Relaxed structures from a DFT study of these cases:
- tetrakis(dimethylamido)hafnium adsorbed on a full inhibitor layer of 1,3-diisopropylimidazol-2-ylidene (bound by IiPr → C9H15N2* + ½ H2; 1.3 per nm²) on bare W(110)
- the reaction Hf(NMe2)4 → Hf(NMe2)3* + NMe2* (Hf(NMe2)4 = tetrakis(dimethylamido)hafnium) at a full inhibitor layer of 1,3-diisopropylimidazol-2-ylidene (bound by IiPr → C9H15N2* + ½ H2; 1.3 per nm²) on bare W(110)
- the reaction Hf(NMe2)4 → C8H23HfN4* + H* (by C-H scission; Hf(NMe2)4 = tetrakis(dimethylamido)hafnium) at a full inhibitor layer of 1,3-diisopropylimidazol-2-ylidene (bound by IiPr → C9H15N2* + ½ H2; 1.3 per nm²) on bare W(110)
- the reaction [C9H15N2]* + Hf(NMe2)4 → NMe2* + [C9H15N2]Hf(NMe2)3* (Hf(NMe2)4 = tetrakis(dimethylamido)hafnium) at a full inhibitor layer of 1,3-diisopropylimidazol-2-ylidene (bound by IiPr → C9H15N2* + ½ H2; 1.3 per nm²) on bare W(110)
- tetrakis(dimethylamido)hafnium adsorbed on a full inhibitor layer of 1,3-diisopropylimidazol-2-ylidene (bound by IiPr → C9H15N2* + ½ H2; 1.3 per nm²), less one molecule per cell, on bare W(110)
- the reaction Hf(NMe2)4 → C8H23HfN4* + H* (by C-H scission; Hf(NMe2)4 = tetrakis(dimethylamido)hafnium) at a full inhibitor layer of 1,3-diisopropylimidazol-2-ylidene (bound by IiPr → C9H15N2* + ½ H2; 1.3 per nm²), less one molecule per cell, on bare W(110)

They can include metastable forms and reference structures, such as a clean host or a free molecule. Learned potentials proposed many of the starting structures, and made any amorphous part.

A slab (C26H54HfN8W84), relaxed in r2SCAN+rVV10 with the first 42 atoms held:
173
Lattice="12.9382 0 0 -5.9863 11.47 0 0 0 27.5" pbc="T T F"
W 3.862 0.273 6
W 11.586 0.819 6
W 6.373 1.365 6
W 1.159 1.912 6
W 8.883 2.458 6
W 3.669 3.004 6
W -1.545 3.55 6
W 6.179 4.096 6
W 0.965 4.643 6
W 8.69 5.189 6
W 3.476 5.735 6
W -1.738 6.281 6
W 5.986 6.827 6
W 0.772 7.374 6
W 8.497 7.92 6
W 3.283 8.466 6
W -1.931 9.012 6
W 5.793 9.558 6
W 0.579 10.104 6
W -4.635 10.651 6
W 3.09 11.197 6
W 0 0 8.235
W 7.724 0.546 8.235
W 2.51 1.092 8.235
W 10.235 1.639 8.235
W 5.021 2.185 8.235
W -0.193 2.731 8.235
W 7.531 3.277 8.235
W 2.317 3.823 8.235
W 10.042 4.37 8.235
W 4.828 4.916 8.235
W -0.386 5.462 8.235
W 7.338 6.008 8.235
W 2.124 6.554 8.235
W -3.09 7.101 8.235
W 4.635 7.647 8.235
W -0.579 8.193 8.235
W 7.145 8.739 8.235
W 1.931 9.285 8.235
W -3.283 9.832 8.235
W 4.441 10.378 8.235
W -0.772 10.924 8.235
W 5.781 9.56 10.44
W 3.85 0.288 10.465
W 11.597 0.831 10.481
W 6.376 1.354 10.479
W 1.157 1.922 10.488
W 8.883 2.436 10.476
W 3.674 3.021 10.465
W -1.543 3.56 10.485
W 6.195 4.089 10.475
W 0.947 4.633 10.5
W 8.705 5.188 10.476
W 3.461 5.716 10.464
W -1.745 6.28 10.453
W 5.981 6.816 10.455
W 0.768 7.373 10.485
W 8.512 7.908 10.473
W 3.26 8.456 10.476
W -1.931 9.015 10.493
W 0.581 10.12 10.482
W -4.638 10.632 10.457
W 3.075 11.177 10.452
W 4.599 7.601 12.541
W 12.898 0.003 12.6
W 2.453 1.069 12.601
W 10.224 1.661 12.579
W 5.015 2.143 12.63
W 10.071 4.348 12.636
W -0.61 8.195 12.588
W 7.126 8.673 12.604
W 4.459 10.36 12.625
W 7.73 0.497 12.709
W 7.573 3.317 12.697
W 2.347 3.809 12.708
W 4.803 4.938 12.67
W -0.397 5.455 12.676
W 7.339 5.977 12.736
W 2.017 6.566 12.738
W 1.976 9.263 12.687
W -3.326 9.912 12.694
W -3.082 7.086 12.753
W -0.787 10.915 12.77
W -0.151 2.724 12.876
C 6.758 2.199 14.283
C -4.208 8.85 14.31
N 2.143 7.913 14.476
H 4.192 8.391 14.499
C 5.861 10.672 14.51
H 2.849 3.81 14.585
C 3.931 4.305 14.579
H 12.482 0.103 14.659
N 5.365 2.267 14.708
C 8.398 6.581 14.741
C 7.097 7.24 14.706
N 7.33 8.672 14.697
C 6.077 0.029 14.832
C 4.908 0.902 14.765
N 7.258 0.903 14.777
N -3.529 7.639 14.798
H 4.905 11.022 14.926
H 0.116 7.774 15.04
H 1.385 0.803 15.055
N -0.015 2.431 15.168
H 3.704 5.196 15.161
C 3.434 7.899 15.155
H -1.411 9.217 15.191
H 3.999 0.712 15.321
H 6.265 6.912 15.316
H 10.851 2.452 15.441
Hf 0.487 4.511 15.391
H 8.569 5.728 15.376
H 3.768 6.898 15.428
C 6.381 9.567 15.416
H 2.772 10.386 15.372
H 9.085 1.452 15.481
C 4.73 3.385 15.498
H 10.162 4.344 15.539
C 1.101 7.838 15.501
H 5.55 8.901 15.637
H 0.147 10.691 15.55
C 1.153 1.676 15.688
H 2.053 2.294 15.701
H 6.662 4.323 15.669
C 8.23 0.923 15.909
C 11.729 2.041 15.931
H 11.614 0.964 15.984
H -2.067 6.932 16.074
H 1.215 6.944 16.14
C -2.76 7.775 16.082
H 3.436 8.521 16.062
C -1.964 9.063 16.12
H 4.072 2.871 16.212
H 1.141 8.705 16.171
H -2.62 9.928 16.247
C 5.762 4.199 16.274
C 2.649 10.985 16.278
H 5.352 5.185 16.486
C 10.444 4.602 16.566
H -5.053 10.53 16.647
H 0.965 1.331 16.707
N -1.102 4.991 16.652
C 6.903 10.07 16.755
H 3.595 11.002 16.826
H 7.712 2.747 16.939
H 9.788 5.402 16.916
H 1.905 10.517 16.928
H -1.168 2.412 16.962
N 1.814 4.585 17.031
H 3.184 6.189 16.958
H -1.267 9.02 16.961
C 7.733 1.679 17.127
H 6.015 3.735 17.225
H 10.219 3.736 17.207
H 6.218 10.821 17.153
H 8.488 6.971 17.251
C -3.677 7.74 17.303
H 6.734 1.343 17.42
H -4.157 8.704 17.428
H 6.959 9.262 17.484
C 2.807 5.436 17.64
H 0.538 3.066 17.8
H 8.409 1.493 17.965
C 1.457 3.6 18.045
H 3.667 4.859 18.014
C -0.883 5.539 17.983
H 0.144 5.871 18.115
H 2.254 2.852 18.188
H -1.537 6.398 18.167
H -3.088 7.559 18.203
H 2.392 5.968 18.516
H -1.112 4.801 18.77
H 1.289 4.082 19.018

A slab (C26H54HfN8W84), relaxed in r2SCAN+rVV10 with the first 42 atoms held:
173
Lattice="12.9382 0 0 -5.9863 11.47 0 0 0 27.5" pbc="T T F"
W 3.862 0.273 6
W 11.586 0.819 6
W 6.373 1.365 6
W 1.159 1.912 6
W 8.883 2.458 6
W 3.669 3.004 6
W -1.545 3.55 6
W 6.179 4.096 6
W 0.965 4.643 6
W 8.69 5.189 6
W 3.476 5.735 6
W -1.738 6.281 6
W 5.986 6.827 6
W 0.772 7.374 6
W 8.497 7.92 6
W 3.283 8.466 6
W -1.931 9.012 6
W 5.793 9.558 6
W 0.579 10.104 6
W -4.635 10.651 6
W 3.09 11.197 6
W 0 0 8.235
W 7.724 0.546 8.235
W 2.51 1.092 8.235
W 10.235 1.639 8.235
W 5.021 2.185 8.235
W -0.193 2.731 8.235
W 7.531 3.277 8.235
W 2.317 3.823 8.235
W 10.042 4.37 8.235
W 4.828 4.916 8.235
W -0.386 5.462 8.235
W 7.338 6.008 8.235
W 2.124 6.554 8.235
W -3.09 7.101 8.235
W 4.635 7.647 8.235
W -0.579 8.193 8.235
W 7.145 8.739 8.235
W 1.931 9.285 8.235
W -3.283 9.832 8.235
W 4.441 10.378 8.235
W -0.772 10.924 8.235
W 5.792 9.573 10.448
W 3.845 0.281 10.457
W 11.594 0.825 10.478
W 6.377 1.35 10.478
W 1.158 1.917 10.478
W 8.878 2.431 10.479
W 3.667 3.024 10.467
W -1.554 3.557 10.474
W 6.189 4.082 10.483
W 0.956 4.641 10.484
W 8.698 5.183 10.475
W 3.463 5.711 10.466
W -1.742 6.282 10.458
W 5.981 6.817 10.456
W 0.771 7.371 10.48
W 8.515 7.905 10.469
W 3.277 8.462 10.475
W -1.936 9.011 10.491
W 0.587 10.115 10.486
W -4.64 10.635 10.468
W 3.09 11.183 10.459
W 4.627 7.616 12.537
W 2.434 1.081 12.598
W 10.232 1.652 12.6
W 4.999 2.143 12.621
W 10.07 4.345 12.625
W -0.608 8.162 12.593
W 7.123 8.681 12.6
W 12.897 0.036 12.667
W 7.749 0.491 12.723
W -0.181 2.764 12.71
W 7.561 3.282 12.706
W 2.315 3.832 12.736
W 4.774 4.942 12.682
W -0.393 5.437 12.664
W 7.32 5.955 12.722
W 2.031 6.572 12.685
W 2.048 9.282 12.674
W -3.338 9.899 12.711
W 4.5 10.368 12.672
W -0.808 10.895 12.723
W -3.098 7.09 12.754
C 6.721 2.121 14.278
C -4.237 8.828 14.337
N 1.936 7.94 14.416
H -0.105 8.582 14.576
C 4.797 0.908 14.685
N 5.331 2.249 14.682
H 2.829 3.924 14.731
C 3.91 4.31 14.657
C 8.332 6.549 14.727
C 7.04 7.232 14.695
N 7.283 8.661 14.69
C 5.97 10.811 14.657
H 12.758 0.114 14.819
N 7.137 0.785 14.781
N -3.581 7.587 14.805
C -0.068 11.428 14.763
H 3.944 7.51 14.899
C 0.672 8.009 15.139
H 3.882 0.743 15.234
H 3.812 5.25 15.205
H 5.142 11.295 15.183
H 9.851 3.428 15.303
H 6.203 6.914 15.304
H -1.789 9.421 15.342
H 3.165 10.685 15.343
H 2.259 1.957 15.362
H 6.473 4.675 15.382
H 8.498 5.686 15.353
H 0.288 7.026 15.409
C 2.99 7.698 15.408
H 5.394 8.925 15.367
C 6.305 9.527 15.411
C 4.779 3.375 15.506
H -0.068 10.66 15.528
Hf -0.025 3.939 15.689
H 8.562 1.634 15.939
H -1.984 6.892 15.92
H 1.66 0.429 15.992
H 2.747 6.805 15.994
H 0.778 8.617 16.049
C 7.88 0.799 16.068
C -2.772 7.635 16.074
H 3.127 8.542 16.093
C 1.784 1.498 16.234
C 5.888 4.186 16.163
H 4.202 2.869 16.288
C -2.178 9.017 16.277
C 2.68 10.994 16.273
C 9.916 3.591 16.386
N 0.525 2.145 16.501
H -2.938 9.714 16.639
H 2.019 10.19 16.6
H 9.082 4.248 16.681
H 6.563 3.586 16.767
N -1.738 4.108 16.79
H 5.428 4.943 16.803
H 9.735 2.629 16.89
C 6.669 9.69 16.877
N 1.069 5.116 17.009
H -1.382 8.958 17.024
H -5.287 10.149 16.996
H 2.477 1.561 17.091
H 6.182 1.751 17.087
H 3.434 11.139 17.052
H 2.642 3.723 17.16
C 6.97 1.029 17.277
H 8.987 6.24 17.294
C -3.581 7.263 17.31
H -0.374 6.607 17.408
H 8.515 7.941 17.434
H 6.667 8.722 17.384
H 5.93 10.324 17.367
H 6.498 0.095 17.59
C -0.059 1.639 17.733
H 11.793 1.727 17.722
C 2.262 4.611 17.657
H 3.072 5.359 17.662
C 0.607 6.273 17.748
H 1.304 7.12 17.664
H 0.191 0.586 17.871
H 7.568 1.393 18.116
C -1.751 4.28 18.236
H -2.939 7.372 18.187
H -2.364 5.138 18.538
H 0.316 2.174 18.62
H -0.749 4.411 18.634
H 10.752 3.395 18.723
H 2.066 4.351 18.711
H 0.527 6.044 18.822

A slab (C18H30N4W84), relaxed in r2SCAN+rVV10 with the first 42 atoms held:
136
Lattice="12.9382 0 0 -5.9863 11.47 0 0 0 25" pbc="T T F"
W 3.862 0.273 6
W 11.586 0.819 6
W 6.373 1.365 6
W 1.159 1.912 6
W 8.883 2.458 6
W 3.669 3.004 6
W -1.545 3.55 6
W 6.179 4.096 6
W 0.965 4.643 6
W 8.69 5.189 6
W 3.476 5.735 6
W -1.738 6.281 6
W 5.986 6.827 6
W 0.772 7.374 6
W 8.497 7.92 6
W 3.283 8.466 6
W -1.931 9.012 6
W 5.793 9.558 6
W 0.579 10.104 6
W -4.635 10.651 6
W 3.09 11.197 6
W 0 0 8.235
W 7.724 0.546 8.235
W 2.51 1.092 8.235
W 10.235 1.639 8.235
W 5.021 2.185 8.235
W -0.193 2.731 8.235
W 7.531 3.277 8.235
W 2.317 3.823 8.235
W 10.042 4.37 8.235
W 4.828 4.916 8.235
W -0.386 5.462 8.235
W 7.338 6.008 8.235
W 2.124 6.554 8.235
W -3.09 7.101 8.235
W 4.635 7.647 8.235
W -0.579 8.193 8.235
W 7.145 8.739 8.235
W 1.931 9.285 8.235
W -3.283 9.832 8.235
W 4.441 10.378 8.235
W -0.772 10.924 8.235
W 3.85 0.277 10.458
W 11.585 0.817 10.477
W 6.378 1.356 10.482
W 1.156 1.907 10.483
W 8.873 2.439 10.481
W 3.665 3.018 10.465
W -1.55 3.55 10.466
W 6.182 4.09 10.488
W 0.955 4.637 10.472
W 8.69 5.187 10.484
W 3.468 5.725 10.475
W -1.737 6.273 10.456
W 5.974 6.825 10.462
W 0.768 7.369 10.47
W 8.504 7.911 10.471
W 3.284 8.472 10.477
W -1.926 9.003 10.487
W 5.795 9.572 10.465
W 0.585 10.112 10.478
W -4.634 10.633 10.471
W 3.094 11.19 10.454
W 2.46 1.053 12.624
W 10.215 1.66 12.6
W 4.996 2.151 12.622
W -0.186 2.737 12.643
W 10.054 4.352 12.61
W -0.38 5.441 12.622
W 2.096 6.566 12.611
W 4.587 7.628 12.608
W -0.568 8.171 12.624
W 7.132 8.699 12.63
W 1.955 9.281 12.618
W 12.894 0.031 12.704
W 7.739 0.527 12.715
W 7.553 3.284 12.734
W 2.325 3.791 12.69
W 4.75 4.954 12.702
W 7.296 5.97 12.732
W -3.078 7.067 12.712
W -3.265 9.861 12.699
W 4.473 10.354 12.666
W -0.782 10.874 12.746
C 6.68 2.135 14.32
C -4.061 8.731 14.312
C 3.759 4.288 14.649
C 4.716 0.966 14.682
N 5.281 2.287 14.701
H 2.712 3.84 14.722
C 8.168 6.538 14.735
C 6.997 7.434 14.707
N 7.473 8.796 14.702
H 4.916 10.42 14.692
C 5.977 10.831 14.652
N 7.065 0.777 14.788
N -3.583 7.406 14.772
C -0.173 11.451 14.784
H 11.848 0.306 15.196
H 3.776 0.837 15.211
H 3.615 5.233 15.185
H -0.913 8.096 15.152
H 6.095 7.244 15.277
H 2.942 10.421 15.272
H 6.26 4.822 15.359
H 8.221 5.697 15.417
C 4.674 3.404 15.51
C 6.834 9.894 15.518
H -4.478 11.301 15.539
H -0.208 10.687 15.553
H 8.681 1.403 15.894
H -2.315 6.234 15.885
C 7.873 0.678 16.043
C -2.727 7.245 15.993
C -1.59 8.242 16.005
H -1.969 9.265 15.964
C 5.742 4.277 16.149
H 6.217 9.355 16.247
C 2.463 10.751 16.196
H 4.108 2.888 16.296
C -5.05 10.707 16.255
H 1.685 10.025 16.448
H 6.482 3.718 16.716
H 5.252 4.989 16.815
H -4.359 10.08 16.815
H -1 8.105 16.913
H -5.552 11.383 16.949
H 3.202 10.741 17.001
H 6.511 1.963 17.17
C 7.059 1.032 17.283
H 8.586 6.602 17.307
C -3.536 7.324 17.285
H -3.954 8.319 17.435
H 6.343 0.242 17.517
H 7.729 1.134 18.138
H -2.878 7.109 18.128

A slab (C26H54HfN8W84), relaxed in r2SCAN+rVV10 with the first 42 atoms held:
173
Lattice="12.9382 0 0 -5.9863 11.47 0 0 0 27.5" pbc="T T F"
W 3.862 0.273 6
W 11.586 0.819 6
W 6.373 1.365 6
W 1.159 1.912 6
W 8.883 2.458 6
W 3.669 3.004 6
W -1.545 3.55 6
W 6.179 4.096 6
W 0.965 4.643 6
W 8.69 5.189 6
W 3.476 5.735 6
W -1.738 6.281 6
W 5.986 6.827 6
W 0.772 7.374 6
W 8.497 7.92 6
W 3.283 8.466 6
W -1.931 9.012 6
W 5.793 9.558 6
W 0.579 10.104 6
W -4.635 10.651 6
W 3.09 11.197 6
W 0 0 8.235
W 7.724 0.546 8.235
W 2.51 1.092 8.235
W 10.235 1.639 8.235
W 5.021 2.185 8.235
W -0.193 2.731 8.235
W 7.531 3.277 8.235
W 2.317 3.823 8.235
W 10.042 4.37 8.235
W 4.828 4.916 8.235
W -0.386 5.462 8.235
W 7.338 6.008 8.235
W 2.124 6.554 8.235
W -3.09 7.101 8.235
W 4.635 7.647 8.235
W -0.579 8.193 8.235
W 7.145 8.739 8.235
W 1.931 9.285 8.235
W -3.283 9.832 8.235
W 4.441 10.378 8.235
W -0.772 10.924 8.235
W 3.087 11.193 10.432
W 3.851 0.275 10.461
W 11.603 0.838 10.48
W 6.38 1.358 10.468
W 1.158 1.919 10.49
W 8.89 2.443 10.47
W 3.68 3.011 10.453
W -1.541 3.565 10.477
W 6.193 4.094 10.477
W 0.958 4.645 10.517
W 8.701 5.188 10.475
W 3.468 5.727 10.481
W -1.747 6.28 10.455
W 5.974 6.818 10.468
W 0.755 7.366 10.472
W 8.504 7.904 10.473
W 3.259 8.441 10.494
W -1.936 9.006 10.491
W 5.77 9.552 10.453
W 0.577 10.111 10.467
W -4.648 10.627 10.458
W 12.902 0.019 12.606
W 2.473 1.046 12.593
W 10.249 1.676 12.575
W 5.04 2.116 12.613
W 10.057 4.353 12.636
W -0.435 5.456 12.644
W -0.59 8.183 12.609
W 7.084 8.663 12.599
W 1.884 9.282 12.582
W 4.46 10.384 12.635
W 7.745 0.535 12.678
W 7.59 3.306 12.696
W 2.39 3.756 12.659
W 4.819 4.905 12.68
W 7.318 5.977 12.73
W -3.1 7.084 12.745
W 4.505 7.585 12.681
W -3.342 9.901 12.687
W -0.776 10.889 12.755
W -0.102 2.761 12.929
W 2.03 6.567 12.898
H 3.517 9.214 13.663
C 6.826 2.124 14.273
C -4.267 8.885 14.313
H 2.912 3.582 14.536
C 5.785 10.696 14.53
H 12.564 0.027 14.613
C 3.936 4.144 14.58
N 5.428 2.164 14.688
C 8.369 6.6 14.735
C 7.059 7.249 14.7
N 7.264 8.687 14.697
C 4.988 0.796 14.755
N 7.341 0.833 14.766
C 3.448 7.116 14.797
N -3.572 7.671 14.773
C 0.184 11.421 14.806
N 2.092 6.598 15.004
H -1.198 8.979 15.129
H 4.972 11.192 15.067
H 1.3 0.709 15.225
N 0.267 2.585 15.177
H 3.642 4.966 15.218
H 3.492 8.122 15.214
H 4.098 0.599 15.337
H 4.221 6.509 15.268
H 6.243 6.91 15.324
H 1.247 8.515 15.331
H 9.23 1.265 15.429
H 2.336 2.117 15.351
H 11.11 2.506 15.444
Hf 0.719 4.774 15.412
H 8.557 5.762 15.39
C 6.26 9.541 15.402
H 2.861 10.234 15.444
C 4.791 3.262 15.485
H 5.411 8.862 15.522
H 0.247 10.586 15.489
C 1.37 1.719 15.648
H 6.694 4.27 15.572
H 10.34 4.403 15.558
C 1.293 7.525 15.808
C 8.337 0.817 15.882
C -0.924 2.159 15.939
H 0.249 7.184 15.861
H 11.973 1.077 16.008
H -2.142 6.882 16.02
C -2.761 7.778 16.028
C -1.84 8.976 16.016
H -2.405 9.911 16.007
H 4.168 2.75 16.232
C 5.827 4.112 16.214
C 2.663 10.867 16.311
H 5.392 5.081 16.453
C -2.313 4.657 16.585
H 1.36 1.635 16.739
N -0.937 5.109 16.655
H -5.296 10.545 16.74
H 7.921 2.718 16.81
H 1.698 7.614 16.823
C 6.71 9.979 16.789
H -1.217 8.941 16.914
H 1.846 10.435 16.895
H 3.55 10.872 16.949
H -0.906 2.544 16.962
H 9.932 5.418 16.956
H 3.38 6.018 16.979
C 7.911 1.662 17.067
H 6.138 3.652 17.15
H 10.449 3.772 17.216
N 1.898 4.523 17.156
H 8.479 7.109 17.249
H 5.948 10.628 17.226
C -3.653 7.844 17.263
H -4.086 8.837 17.348
H 6.909 1.384 17.409
H 6.841 9.126 17.454
C 2.973 5.319 17.703
H 8.605 1.504 17.896
H 0.547 3.118 17.985
C -0.74 5.731 17.958
H 3.798 4.692 18.078
H 0.3 6.005 18.117
H -1.346 6.64 18.066
C 1.478 3.629 18.22
H -3.059 7.67 18.16
H 2.243 2.864 18.435
H 2.625 5.908 18.572
H -1.041 5.054 18.773
H 1.318 4.178 19.161

A slab (C26H54HfN8W84), relaxed in r2SCAN+rVV10 with the first 42 atoms held:
173
Lattice="12.9382 0 0 -5.9863 11.47 0 0 0 27.5" pbc="T T F"
W 3.862 0.273 6
W 11.586 0.819 6
W 6.373 1.365 6
W 1.159 1.912 6
W 8.883 2.458 6
W 3.669 3.004 6
W -1.545 3.55 6
W 6.179 4.096 6
W 0.965 4.643 6
W 8.69 5.189 6
W 3.476 5.735 6
W -1.738 6.281 6
W 5.986 6.827 6
W 0.772 7.374 6
W 8.497 7.92 6
W 3.283 8.466 6
W -1.931 9.012 6
W 5.793 9.558 6
W 0.579 10.104 6
W -4.635 10.651 6
W 3.09 11.197 6
W 0 0 8.235
W 7.724 0.546 8.235
W 2.51 1.092 8.235
W 10.235 1.639 8.235
W 5.021 2.185 8.235
W -0.193 2.731 8.235
W 7.531 3.277 8.235
W 2.317 3.823 8.235
W 10.042 4.37 8.235
W 4.828 4.916 8.235
W -0.386 5.462 8.235
W 7.338 6.008 8.235
W 2.124 6.554 8.235
W -3.09 7.101 8.235
W 4.635 7.647 8.235
W -0.579 8.193 8.235
W 7.145 8.739 8.235
W 1.931 9.285 8.235
W -3.283 9.832 8.235
W 4.441 10.378 8.235
W -0.772 10.924 8.235
W 5.776 9.552 10.449
W 3.086 11.195 10.435
W 3.851 0.279 10.465
W 11.6 0.836 10.487
W 6.384 1.357 10.475
W 1.157 1.922 10.492
W 8.893 2.445 10.473
W 3.682 3.012 10.452
W -1.541 3.565 10.478
W 6.197 4.091 10.474
W 0.96 4.648 10.515
W 8.703 5.19 10.475
W 3.471 5.726 10.471
W -1.747 6.284 10.455
W 5.981 6.822 10.459
W 0.752 7.367 10.463
W 8.507 7.905 10.475
W 3.26 8.442 10.489
W -1.939 9.011 10.495
W 0.574 10.109 10.47
W -4.649 10.629 10.461
W 12.897 0.035 12.613
W 2.466 1.057 12.598
W 10.261 1.702 12.58
W 5.038 2.123 12.623
W 10.058 4.362 12.639
W -0.436 5.472 12.638
W -0.593 8.197 12.607
W 7.073 8.673 12.598
W 1.903 9.279 12.567
W 4.471 10.363 12.65
W 7.739 0.543 12.686
W 7.587 3.31 12.697
W 2.394 3.774 12.657
W 4.827 4.909 12.665
W 7.33 5.977 12.729
W 4.513 7.597 12.654
W -3.351 9.909 12.696
W -3.104 7.094 12.753
W -0.785 10.901 12.769
W -0.098 2.776 12.934
W 2.041 6.599 12.876
H 2.827 10.497 13.679
C 6.802 2.153 14.284
C -4.293 8.903 14.32
H 12.54 0.006 14.597
H 2.89 3.701 14.554
C 3.944 4.21 14.575
C 5.724 10.7 14.555
N 5.407 2.203 14.703
C 8.343 6.616 14.737
C 3.409 7.233 14.743
C 7.034 7.265 14.692
N 7.235 8.704 14.699
C 4.961 0.836 14.775
N 7.31 0.859 14.778
N -3.598 7.688 14.778
C 0.149 11.453 14.83
N 2.076 6.674 14.978
H 3.421 8.27 15.081
H -1.252 9.03 15.145
H 4.973 11.232 15.145
H 2.356 2.086 15.178
N 0.302 2.618 15.175
H 3.694 5.067 15.188
H 4.203 6.676 15.247
H 4.066 0.642 15.349
H 1.268 0.717 15.292
H 6.212 6.92 15.304
H 1.173 8.565 15.281
H 9.244 1.197 15.381
Hf 0.737 4.815 15.398
H 8.528 5.782 15.399
C 6.223 9.543 15.417
H 11.149 2.482 15.471
C 4.772 3.313 15.488
H 10.363 4.397 15.533
H 5.385 8.852 15.542
H 0.209 10.622 15.517
C 1.416 1.754 15.616
H 6.662 4.34 15.566
H 2.751 10.2 15.65
H 0.222 7.211 15.841
C 1.254 7.585 15.775
C 8.33 0.853 15.88
H 12.067 1.09 16.047
C -0.868 2.173 15.959
H -2.159 6.907 16.021
C -2.79 7.794 16.037
C -1.885 9.005 16.037
H -2.462 9.933 16.05
H 4.133 2.811 16.227
C 5.812 4.152 16.224
C 2.57 10.93 16.437
H 5.369 5.106 16.501
H 8.025 2.846 16.644
C -2.297 4.664 16.559
N -0.927 5.135 16.631
H 1.52 1.763 16.705
H 1.663 7.704 16.786
C 6.677 9.978 16.804
H -5.335 10.555 16.756
H 9.936 5.419 16.921
H 3.377 6.106 16.947
H -1.253 8.964 16.929
C 7.996 1.82 16.999
H -0.853 2.577 16.975
H 1.723 10.598 17.044
H 6.151 3.669 17.136
N 1.919 4.588 17.142
H 3.446 10.955 17.089
H 10.475 3.784 17.197
H 5.909 10.613 17.249
H 8.461 7.09 17.255
C -3.682 7.837 17.273
H 7.009 1.608 17.418
H -4.13 8.822 17.367
H 6.821 9.122 17.463
C 2.969 5.421 17.684
H 8.732 1.711 17.799
C -0.741 5.756 17.936
H 0.604 3.155 17.983
H -1.367 6.651 18.049
H 3.798 4.819 18.091
H 0.293 6.055 18.095
C 1.519 3.697 18.216
H -3.085 7.665 18.168
H 2.305 2.957 18.445
H 2.597 6.029 18.53
H -1.024 5.071 18.75
H 1.338 4.253 19.149

A slab (C17H39HfN6W84), relaxed in r2SCAN+rVV10 with the first 42 atoms held:
147
Lattice="12.9382 0 0 -5.9863 11.47 0 0 0 25" pbc="T T F"
W 3.862 0.273 6
W 11.586 0.819 6
W 6.373 1.365 6
W 1.159 1.912 6
W 8.883 2.458 6
W 3.669 3.004 6
W -1.545 3.55 6
W 6.179 4.096 6
W 0.965 4.643 6
W 8.69 5.189 6
W 3.476 5.735 6
W -1.738 6.281 6
W 5.986 6.827 6
W 0.772 7.374 6
W 8.497 7.92 6
W 3.283 8.466 6
W -1.931 9.012 6
W 5.793 9.558 6
W 0.579 10.104 6
W -4.635 10.651 6
W 3.09 11.197 6
W 0 0 8.235
W 7.724 0.546 8.235
W 2.51 1.092 8.235
W 10.235 1.639 8.235
W 5.021 2.185 8.235
W -0.193 2.731 8.235
W 7.531 3.277 8.235
W 2.317 3.823 8.235
W 10.042 4.37 8.235
W 4.828 4.916 8.235
W -0.386 5.462 8.235
W 7.338 6.008 8.235
W 2.124 6.554 8.235
W -3.09 7.101 8.235
W 4.635 7.647 8.235
W -0.579 8.193 8.235
W 7.145 8.739 8.235
W 1.931 9.285 8.235
W -3.283 9.832 8.235
W 4.441 10.378 8.235
W -0.772 10.924 8.235
W 3.855 0.266 10.47
W 11.585 0.816 10.478
W 6.367 1.365 10.472
W 1.162 1.914 10.479
W 8.875 2.453 10.466
W 3.671 3.009 10.476
W -1.547 3.549 10.462
W 6.181 4.102 10.474
W 0.979 4.662 10.493
W 8.697 5.192 10.476
W 3.461 5.71 10.497
W -1.728 6.28 10.457
W 5.971 6.829 10.458
W 0.778 7.368 10.477
W 8.507 7.905 10.471
W 3.278 8.455 10.49
W -1.933 8.995 10.486
W 5.788 9.573 10.454
W 0.581 10.107 10.467
W -4.637 10.635 10.473
W 3.083 11.196 10.465
W 7.725 0.544 12.646
W 2.485 1.04 12.62
W 10.189 1.658 12.609
W 5.027 2.17 12.611
W -0.243 2.722 12.616
W 7.532 3.257 12.637
W 10.037 4.364 12.598
W -0.393 5.483 12.597
W 4.611 7.61 12.584
W -0.566 8.201 12.616
W 7.125 8.7 12.61
W 1.946 9.325 12.603
W -0.764 10.92 12.622
W 12.887 0.018 12.697
W 4.815 4.886 12.68
W 7.328 5.955 12.715
W -3.062 7.09 12.732
W -3.275 9.869 12.714
W 4.459 10.368 12.677
W 2.318 3.812 12.782
W 2.121 6.544 12.859
C -4.148 8.731 14.285
C 8.122 6.525 14.727
C 6.943 7.392 14.651
N 7.379 8.765 14.674
H 4.845 10.594 14.708
C 5.958 10.847 14.656
H 0.006 2.391 14.755
N -3.651 7.424 14.788
H 2.247 1.096 14.885
N 1.977 3.216 14.907
N 2.302 6.974 15.12
H 11.927 0.328 15.204
H 0.094 4.142 15.201
H 6.047 7.162 15.202
H 4.27 7.755 15.213
H 3.708 2.048 15.278
C 0.584 3.176 15.327
H 3.006 8.974 15.295
C 2.628 2.012 15.412
H 5.566 2.884 15.392
H 8.153 5.709 15.437
H 0.234 6.688 15.448
H 0.751 8.37 15.361
H -1.318 8.573 15.427
Hf 3.085 4.981 15.505
C 6.681 9.798 15.516
H -1.661 5.841 15.581
C 3.273 7.956 15.616
C 1.029 7.374 15.73
H 6.931 3.891 15.798
H -4.487 10.935 15.949
C 5.909 3.627 16.113
C -2.999 7.429 16.136
H 5.952 9.207 16.083
N 5.037 4.783 16.151
H -2.521 9.542 16.242
C -2.019 8.577 16.263
H 0.486 2.855 16.372
H 9.858 5.266 16.446
C -2.354 6.078 16.394
H 2.395 1.849 16.474
C -5.276 10.417 16.493
H 3.315 7.939 16.715
H 1.116 7.419 16.824
H -3.822 7.574 16.853
H 6.539 6.048 16.966
H 5.983 3.151 17.105
H -4.816 9.655 17.125
H -5.796 11.129 17.135
H 0.327 5.387 17.164
C 5.517 5.702 17.173
H -1.46 8.481 17.195
H -1.81 6.104 17.339
H 4.874 6.58 17.263
N 2.32 4.745 17.446
C 0.985 5.012 17.943
H 4.027 3.714 18.145
H 5.541 5.217 18.16
H 0.518 4.103 18.354
C 3.049 4.046 18.49
H 2.497 3.152 18.825
H 0.994 5.754 18.759
H 3.193 4.675 19.383
